Relaxed structures from a DFT study of these cases:
- the reaction La(Me2amd)* + F* + H(Me2amd)(g) → La(Me2amd)2* + HF(g) (Me2amd = N,N'-dimethylacetamidinate) at a top La atom (originally bonded to 9 F) on LaF3(0001)
- the reaction La(Me2amd)2* + F* → La vacancy + LaF(Me2amd)2(g) (Me2amd = N,N'-dimethylacetamidinate) at a top La atom (originally bonded to 9 F) on LaF3(0001)
- the reaction La* + 3 F* → La vacancy + LaF3(g) at a top La atom (originally bonded to 9 F) on LaF3(0001)
- the reaction La* + 3 F* + 2 H(Me2amd)(g) → La vacancy + LaF(Me2amd)2(g) + 2 HF(g) (Me2amd = N,N'-dimethylacetamidinate) at a top La atom (originally bonded to 9 F) on LaF3(0001)
- the etch reaction LaF3(s) + 2 H(Me2amd)(g) → LaF(Me2amd)2(g) + 2 HF(g) (Me2amd = N,N'-dimethylacetamidinate) of bulk LaF3 (P-3c1)
- a top La atom (originally bonded to 9 F) carrying 1 Me2amd (the surface has 1 F fewer; Me2amd = N,N'-dimethylacetamidinate) on LaF3(0001)
- a top La atom (originally bonded to 9 F) carrying 2 Me2amd (the surface has 2 F fewer; Me2amd = N,N'-dimethylacetamidinate) on LaF3(0001)

They can include metastable forms and reference structures, such as a clean host or a free molecule. Learned potentials proposed many of the starting structures, and made any amorphous part.

A slab (C8F79H18La27N4), relaxed in r2SCAN+rVV10 with the first 24 atoms held:
136
Lattice="12.3864 0 0 6.1932 10.727 0 0 0 30" pbc="T T F"
F 9.851 0.834 6.003
F 6.738 0.966 6.004
F 1.99 1.778 6.003
F 3.66 4.408 6.004
F 12.938 4.535 6
F 8.18 5.353 6.004
F 9.845 7.982 6
F 6.738 8.114 6.003
F 14.376 8.937 6
F 10.323 3.577 6.57
F 16.513 7.152 6.57
F 10.322 10.725 6.57
F 0 0 7.025
F 6.193 3.575 7.03
F 12.386 7.151 7.018
La 8.314 2.275 7.205
La 4.007 2.389 7.205
La 12.455 2.486 7.204
La 14.505 5.848 7.205
La 10.198 5.968 7.205
La 6.259 6.062 7.205
La 8.312 9.424 7.204
La 16.392 9.543 7.204
La 12.455 9.638 7.205
F 8.255 0.01 7.998
F 2.075 3.571 8.005
F 8.25 7.143 8.003
F 2.255 0.904 8.441
F 5.831 1.176 8.445
F 10.473 1.536 8.437
F 8.486 4.454 8.419
F 12.036 4.75 8.389
F 4.281 5.083 8.394
F 14.627 8.053 8.386
F 5.831 8.313 8.41
F 10.497 8.639 8.396
F 8.117 2.157 9.645
F 12.672 2.472 9.614
F 14.349 5.7 9.579
F 6.468 5.925 9.595
F 10.157 6.155 9.601
F 8.172 9.229 9.585
F 12.672 9.599 9.628
F 16.291 9.774 9.586
F 3.988 2.616 9.661
F 16.515 7.186 10.376
F 10.3 10.714 10.371
F 10.35 3.544 10.541
F 6.198 10.708 10.55
F 12.4 7.186 10.665
La 4.082 4.818 10.802
La 12.407 4.764 10.795
La 6.222 8.309 10.805
La 10.28 8.349 10.823
La 14.485 8.393 10.792
La 6.159 1.137 10.915
La 2.087 1.223 10.868
La 10.292 1.176 10.866
F 6.149 3.565 10.93
La 8.291 4.744 10.852
F 8.242 7.132 11.24
F 8.24 0.023 11.301
F 2.086 3.566 11.265
F 10.538 5.797 12.049
F 5.875 6.023 12.026
F 14.547 6.215 12.011
F 16.734 9.391 12.021
F 8.324 9.836 12.045
F 12.267 2.105 12.097
F 8.325 2.584 12.142
F 11.995 9.589 12.128
F 4.21 1.901 12.212
F 12.831 4.504 13.12
F 14.408 8.831 13.141
F 3.873 4.433 13.184
F 8.159 5.214 13.202
F 9.923 8.129 13.195
F 10.169 0.938 13.329
F 6.448 8.351 13.283
F 6.463 1.07 13.543
F 2.01 1.274 13.65
F 10.359 3.598 13.662
F 16.423 7.124 13.661
F 12.457 7.058 13.928
F 6.246 3.665 14.238
La 14.488 5.835 14.385
La 10.266 5.96 14.45
La 6.091 6.07 14.38
La 16.47 9.402 14.419
F 10.403 10.682 14.431
La 12.302 2.475 14.463
La 8.322 9.511 14.497
La 4.22 2.345 14.64
La 8.378 2.381 14.559
La 12.483 9.417 14.566
F 18.533 10.707 14.76
F 2.067 3.535 15.008
F 8.139 7.138 15.058
F 14.598 10.713 15.129
F 12.095 4.784 15.54
F 14.544 7.959 15.536
F 8.79 4.467 15.649
F 4.227 5.196 15.597
F 10.672 8.093 15.596
F 5.489 8.025 15.713
F 10.442 1.938 15.786
N 6.292 2.065 16.524
H 6.634 4.128 16.486
N 2.979 1.631 16.805
N 12.314 10.503 16.834
N 8.5 10.152 16.876
H 3.594 3.643 16.956
H 8.033 8.121 17.015
C 6.504 3.339 17.221
H 12.44 8.437 17.165
C 6.229 0.985 17.338
C 2.554 0.572 17.493
C 3.098 2.873 17.553
C 8.139 8.986 17.67
C 12.334 9.364 17.736
H 2.124 3.303 17.825
H 7.415 3.349 17.831
H 5.67 3.641 17.861
H 7.179 9.098 18.189
H 11.398 9.254 18.299
H 8.907 8.72 18.406
H 13.173 9.388 18.439
H 3.683 2.773 18.473
C 6.31 1.171 18.837
C 2.348 0.702 18.987
H 7.356 1.265 19.144
H 1.693 1.545 19.209
H 5.805 2.079 19.158
H 5.883 0.329 19.373
H 8.114 10.537 19.431
H 3.3 0.908 19.483

A slab (C8F79H18La27N4), relaxed in r2SCAN+rVV10 with the first 24 atoms held:
136
Lattice="12.3864 0 0 6.1932 10.727 0 0 0 30" pbc="T T F"
F 9.851 0.834 6.003
F 6.738 0.966 6.004
F 1.99 1.778 6.003
F 3.66 4.408 6.004
F 12.938 4.535 6
F 8.18 5.353 6.004
F 9.845 7.982 6
F 6.738 8.114 6.003
F 14.376 8.937 6
F 10.323 3.577 6.57
F 16.513 7.152 6.57
F 10.322 10.725 6.57
F 0 0 7.025
F 6.193 3.575 7.03
F 12.386 7.151 7.018
La 8.314 2.275 7.205
La 4.007 2.389 7.205
La 12.455 2.486 7.204
La 14.505 5.848 7.205
La 10.198 5.968 7.205
La 6.259 6.062 7.205
La 8.312 9.424 7.204
La 16.392 9.543 7.204
La 12.455 9.638 7.205
F 8.254 0.009 7.998
F 2.075 3.571 8.004
F 8.25 7.143 8.003
F 2.254 0.905 8.441
F 5.832 1.175 8.445
F 10.472 1.535 8.437
F 8.486 4.455 8.417
F 12.036 4.75 8.39
F 4.28 5.083 8.394
F 14.627 8.053 8.387
F 5.831 8.312 8.41
F 10.497 8.639 8.396
F 8.115 2.158 9.644
F 12.672 2.469 9.614
F 14.348 5.7 9.58
F 6.468 5.923 9.594
F 10.158 6.156 9.601
F 8.169 9.23 9.585
F 12.672 9.597 9.629
F 16.294 9.775 9.585
F 3.989 2.618 9.661
F 16.514 7.185 10.373
F 10.3 10.715 10.368
F 10.35 3.544 10.538
F 6.198 10.707 10.561
F 12.4 7.185 10.672
La 8.291 4.744 10.849
La 4.081 4.816 10.803
La 12.407 4.762 10.798
La 6.22 8.308 10.803
La 10.279 8.35 10.823
La 14.485 8.393 10.792
La 6.159 1.137 10.914
La 2.088 1.222 10.868
La 10.292 1.177 10.866
F 6.149 3.564 10.935
F 8.241 7.132 11.238
F 8.24 0.023 11.3
F 2.087 3.565 11.267
F 10.537 5.793 12.049
F 5.874 6.025 12.024
F 14.547 6.214 12.013
F 16.73 9.387 12.02
F 8.333 9.839 12.047
F 12.266 2.112 12.098
F 8.329 2.583 12.139
F 11.991 9.591 12.129
F 4.209 1.899 12.211
F 12.834 4.506 13.125
F 14.403 8.83 13.142
F 3.875 4.433 13.187
F 8.157 5.21 13.198
F 9.923 8.125 13.193
F 10.172 0.938 13.327
F 6.45 8.353 13.279
F 6.461 1.07 13.542
F 2.011 1.278 13.653
F 10.358 3.599 13.663
F 16.424 7.126 13.659
F 12.455 7.057 13.94
F 6.245 3.663 14.246
La 14.491 5.837 14.389
La 10.262 5.958 14.45
La 6.092 6.07 14.378
La 16.469 9.403 14.419
F 10.403 10.679 14.434
La 12.302 2.477 14.466
La 8.321 9.509 14.498
La 4.221 2.339 14.642
La 8.378 2.383 14.556
La 12.482 9.417 14.568
F 18.533 10.708 14.762
F 2.069 3.537 15.021
F 8.137 7.137 15.054
F 14.597 10.715 15.125
F 12.086 4.779 15.544
F 14.55 7.962 15.537
F 8.771 4.469 15.645
F 4.225 5.211 15.6
F 10.66 8.093 15.595
F 5.495 8.029 15.709
F 10.438 1.941 15.786
N 6.306 2.047 16.53
H 6.435 4.133 16.505
N 3.003 1.621 16.804
N 12.338 10.486 16.847
N 8.515 10.146 16.876
H 3.651 3.624 16.957
H 8.052 8.113 17.013
C 6.513 3.323 17.224
H 12.345 8.414 17.156
C 6.304 0.965 17.344
C 2.596 0.558 17.495
C 3.153 2.856 17.556
H 7.504 3.416 17.682
C 8.183 8.972 17.671
C 12.388 9.338 17.739
H 2.189 3.3 17.845
H 5.769 3.53 17.999
H 7.243 9.079 18.227
H 13.308 9.292 18.33
H 8.978 8.699 18.375
H 11.525 9.291 18.415
H 3.752 2.744 18.466
C 6.501 1.168 18.829
C 2.446 0.67 18.998
H 7.495 1.58 19.022
H 5.788 1.896 19.218
H 1.842 1.539 19.259
H 6.396 0.25 19.397
H 8.184 10.518 19.44
H 3.425 0.816 19.463

A slab (C8F79H18La27N4), relaxed in r2SCAN+rVV10 with the first 24 atoms held:
136
Lattice="12.3864 0 0 6.1932 10.727 0 0 0 30" pbc="T T F"
F 9.851 0.834 6.003
F 6.738 0.966 6.004
F 1.99 1.778 6.003
F 3.66 4.408 6.004
F 12.938 4.535 6
F 8.18 5.353 6.004
F 9.845 7.982 6
F 6.738 8.114 6.003
F 14.376 8.937 6
F 10.323 3.577 6.57
F 16.513 7.152 6.57
F 10.322 10.725 6.57
F 0 0 7.025
F 6.193 3.575 7.03
F 12.386 7.151 7.018
La 8.314 2.275 7.205
La 4.007 2.389 7.205
La 12.455 2.486 7.204
La 14.505 5.848 7.205
La 10.198 5.968 7.205
La 6.259 6.062 7.205
La 8.312 9.424 7.204
La 16.392 9.543 7.204
La 12.455 9.638 7.205
F 8.254 0.01 7.998
F 2.075 3.57 8.005
F 8.249 7.143 8.002
F 2.252 0.905 8.441
F 5.831 1.175 8.445
F 10.473 1.536 8.438
F 8.487 4.455 8.418
F 12.036 4.75 8.391
F 4.281 5.083 8.396
F 14.626 8.053 8.387
F 5.83 8.312 8.41
F 10.498 8.638 8.397
F 8.115 2.16 9.644
F 12.671 2.472 9.616
F 14.348 5.7 9.58
F 6.469 5.924 9.595
F 10.157 6.156 9.601
F 8.171 9.228 9.585
F 12.672 9.597 9.63
F 16.292 9.775 9.584
F 3.988 2.618 9.662
F 16.514 7.185 10.375
F 10.299 10.714 10.366
F 10.351 3.544 10.544
F 6.198 10.707 10.551
F 12.4 7.186 10.671
La 8.292 4.745 10.849
La 4.081 4.817 10.807
La 12.407 4.764 10.798
La 6.22 8.308 10.802
La 10.28 8.35 10.825
La 14.486 8.393 10.793
La 6.158 1.137 10.913
La 2.087 1.223 10.865
La 10.294 1.176 10.865
F 6.147 3.565 10.937
F 8.242 7.133 11.243
F 8.239 0.024 11.299
F 2.088 3.565 11.268
F 10.537 5.796 12.048
F 5.873 6.026 12.025
F 14.55 6.212 12.013
F 16.732 9.393 12.017
F 8.329 9.842 12.046
F 12.272 2.102 12.102
F 8.323 2.583 12.138
F 11.99 9.595 12.131
F 4.205 1.895 12.21
F 12.84 4.5 13.124
F 14.403 8.836 13.14
F 3.882 4.433 13.197
F 8.154 5.205 13.199
F 9.923 8.13 13.199
F 10.167 0.941 13.325
F 6.448 8.354 13.275
F 6.45 1.077 13.55
F 2.015 1.276 13.666
F 10.361 3.6 13.661
F 16.421 7.133 13.657
F 12.456 7.056 13.924
F 6.243 3.67 14.269
La 14.491 5.836 14.393
La 10.262 5.959 14.448
La 6.089 6.074 14.38
La 16.466 9.408 14.416
F 10.401 10.665 14.441
La 12.307 2.48 14.469
La 8.31 9.512 14.494
La 4.229 2.323 14.644
La 8.378 2.389 14.552
La 12.482 9.41 14.573
F 18.526 10.712 14.755
F 2.075 3.536 15.033
F 8.137 7.139 15.051
F 14.595 10.72 15.122
F 12.09 4.783 15.541
F 14.533 7.97 15.536
F 8.771 4.475 15.646
F 4.21 5.252 15.61
F 10.677 8.072 15.603
F 5.5 8.04 15.705
F 10.438 1.946 15.785
N 6.322 2.04 16.527
H 6.122 4.124 16.58
N 3.033 1.61 16.803
N 8.509 10.146 16.871
N 12.367 10.48 16.86
H 3.697 3.608 16.951
H 7.982 8.129 16.999
C 6.49 3.324 17.22
H 12.162 8.433 17.227
C 6.412 0.956 17.332
C 2.63 0.546 17.494
H 7.531 3.566 17.46
C 3.219 2.835 17.561
C 8.171 8.972 17.663
C 12.447 9.341 17.763
H 2.27 3.281 17.89
H 5.912 3.394 18.145
H 13.455 9.177 18.164
H 8.986 8.663 18.329
H 7.259 9.101 18.257
H 3.854 2.711 18.445
H 11.746 9.419 18.602
C 6.797 1.148 18.784
H 7.604 1.874 18.877
C 2.527 0.645 19.001
H 7.111 0.222 19.252
H 1.931 1.512 19.289
H 3.521 0.79 19.434
H 5.952 1.543 19.356
H 8.282 10.489 19.452

A slab (C8F79H18La27N4), relaxed in r2SCAN+rVV10 with the first 24 atoms held:
136
Lattice="12.3864 0 0 6.1932 10.727 0 0 0 30" pbc="T T F"
F 9.851 0.834 6.003
F 6.738 0.966 6.004
F 1.99 1.778 6.003
F 3.66 4.408 6.004
F 12.938 4.535 6
F 8.18 5.353 6.004
F 9.845 7.982 6
F 6.738 8.114 6.003
F 14.376 8.937 6
F 10.323 3.577 6.57
F 16.513 7.152 6.57
F 10.322 10.725 6.57
F 0 0 7.025
F 6.193 3.575 7.03
F 12.386 7.151 7.018
La 8.314 2.275 7.205
La 4.007 2.389 7.205
La 12.455 2.486 7.204
La 14.505 5.848 7.205
La 10.198 5.968 7.205
La 6.259 6.062 7.205
La 8.312 9.424 7.204
La 16.392 9.543 7.204
La 12.455 9.638 7.205
F 8.255 0.007 7.987
F 2.07 3.568 8.008
F 8.252 7.144 7.986
F 2.242 0.892 8.44
F 5.83 1.184 8.439
F 10.478 1.53 8.427
F 8.473 4.455 8.443
F 12.028 4.759 8.391
F 4.297 5.089 8.405
F 14.63 8.051 8.371
F 5.829 8.315 8.426
F 10.501 8.63 8.405
F 8.144 2.131 9.632
F 12.636 2.476 9.624
F 3.972 2.606 9.65
F 14.36 5.713 9.565
F 6.498 5.985 9.624
F 10.116 6.156 9.613
F 8.193 9.183 9.602
F 12.679 9.619 9.607
F 16.272 9.766 9.583
F 16.526 7.183 10.413
F 10.303 10.702 10.388
F 6.208 10.682 10.476
F 10.347 3.56 10.595
F 12.388 7.197 10.564
La 2.083 1.227 10.843
F 6.153 3.572 10.803
La 4.085 4.817 10.819
La 12.403 4.796 10.785
La 6.23 8.293 10.845
La 10.275 8.339 10.824
La 14.481 8.392 10.754
La 6.172 1.157 10.899
La 10.306 1.168 10.851
La 8.275 4.767 10.894
F 2.065 3.565 11.196
F 8.244 0.024 11.279
F 8.259 7.143 11.364
F 14.507 6.226 11.983
F 16.767 9.419 12.022
F 12.299 1.982 12.126
F 8.278 2.612 12.111
F 10.539 5.873 12.055
F 5.904 5.957 12.085
F 12.043 9.559 12.077
F 8.304 9.847 12.054
F 4.207 1.898 12.193
F 3.714 4.393 13.144
F 12.864 4.432 13.08
F 14.427 8.853 13.093
F 10.066 0.947 13.302
F 8.216 5.159 13.334
F 6.446 8.341 13.341
F 10.036 8.275 13.296
F 6.47 1.035 13.515
F 10.415 3.607 13.592
F 2.043 1.271 13.709
F 12.458 7.077 13.695
F 16.402 7.115 13.686
F 6.187 3.667 13.93
La 14.433 5.814 14.377
La 12.491 9.366 14.426
La 16.423 9.411 14.407
La 8.375 2.487 14.512
La 12.292 2.467 14.463
La 6.092 6.02 14.526
La 10.317 6.008 14.467
La 8.295 9.586 14.476
La 4.226 2.441 14.632
F 10.459 10.705 14.606
F 18.483 10.705 14.701
F 14.4 3.496 15.096
F 8.218 7.215 15.114
F 14.491 10.712 15.146
F 12.194 4.903 15.48
F 4.072 5.165 15.52
F 14.395 7.991 15.482
F 10.421 1.872 15.736
F 9.182 4.404 15.738
F 11.02 8.045 15.716
F 5.344 8.032 15.766
N 6.349 2.26 16.37
H 5.583 0.321 16.536
N 6.583 4.549 16.663
H 7.199 8.731 16.761
N 8.381 10.463 16.782
N 3.264 1.773 16.914
C 6.264 0.983 17.082
C 6.727 3.328 17.125
H 3.959 3.747 17.098
H 7.226 0.474 17.203
H 6.584 6.585 17.157
C 2.635 0.769 17.5
C 6.982 5.639 17.538
C 7.658 9.416 17.481
H 8.071 5.749 17.603
C 3.55 2.949 17.721
H 5.801 1.077 18.07
H 8.299 8.797 18.123
H 6.821 9.789 18.082
H 2.653 3.364 18.197
H 4.294 2.766 18.509
C 7.371 3.106 18.476
H 7.739 2.091 18.596
H 8.211 3.789 18.596
H 6.578 5.541 18.551
C 2.384 0.775 18.992
H 1.348 1.055 19.202
H 6.667 3.308 19.289
H 8.727 10.508 19.411
H 3.028 1.473 19.518

A molecule (C8FH18LaN4), relaxed in r2SCAN+rVV10:
32
C8FH18LaN4
La 1.526 -0.15 -0.628
F 3.479 -0.48 -1.408
N -0.134 0.972 -2.114
C -0.588 2.237 -2.639
C -0.859 -0.13 -2.322
C -2.147 -0.067 -3.101
N -0.383 -1.256 -1.797
C -1.114 -2.496 -1.912
H -0.606 2.262 -3.737
H -1.591 2.516 -2.29
H 0.094 3.024 -2.315
H -2.891 0.508 -2.545
H -2.556 -1.052 -3.305
H -1.991 0.453 -4.047
H -0.582 -3.272 -1.359
H -2.126 -2.442 -1.493
H -1.201 -2.847 -2.948
N 1.017 -1.085 1.63
C 0.635 -2.288 2.333
C 1.027 0.095 2.246
C 0.686 0.266 3.703
N 1.355 1.149 1.495
C 1.38 2.466 2.084
H 1.32 -2.543 3.151
H -0.379 -2.24 2.751
H 0.65 -3.125 1.634
H -0.207 0.884 3.808
H 1.493 0.792 4.217
H 0.513 -0.682 4.204
H 1.631 3.197 1.315
H 0.415 2.767 2.513
H 2.133 2.565 2.878
